Relaxed crystal structures

TiMnCo4Ge2 (P4/mmm), relaxed in r2SCAN:
{"group": "P4/mmm", "cell": {"a": 4.071, "c": 5.732}, "sites": [["Mn", "1a", 0, 0, 0], ["Ti", "1d", 0.5, 0.5, 0.5], ["Ge", "1c", 0.5, 0.5, 0], ["Ge", "1b", 0, 0, 0.5], ["Co", "4i", 0, 0.5, 0.2496]]}

TiMnCo4Ge2 (R-3m), relaxed in r2SCAN:
{"group": "R-3m", "cell": {"a": 4.07, "c": 19.866}, "sites": [["Mn", "3a", 0, 0, 0], ["Ti", "3b", 0, 0, 0.5], ["Ge", "6c", 0, 0, 0.2509], ["Co", "6c", 0, 0, 0.1251], ["Co", "6c", 0, 0, 0.3752]]}

TiMnCo4Ge2 (Amm2), relaxed in r2SCAN:
{"group": "Amm2", "cell": {"a": 4.083, "b": 5.69, "c": 8.294}, "sites": [["Ge", "2a", 0, 0, 0.3333], ["Mn", "2a", 0, 0, 0.8436], ["Co", "4d", 0, 0.2557, 0.0891], ["Ge", "2b", 0.5, 0, 0.6139], ["Ti", "2b", 0.5, 0, 0.0954], ["Co", "4e", 0.5, 0.2579, 0.8524]]}

TiMnCo4Ge2 (Amm2), no spin, relaxed in r2SCAN:
{"group": "Amm2", "cell": {"a": 4.052, "b": 5.175, "c": 8.806}, "sites": [["Ge", "2a", 0, 0, 0.3333], ["Mn", "2a", 0, 0, 0.8355], ["Co", "4d", 0, 0.2596, 0.0759], ["Ge", "2b", 0.5, 0, 0.6466], ["Ti", "2b", 0.5, 0, 0.1288], ["Co", "4e", 0.5, 0.2431, 0.8914]]}
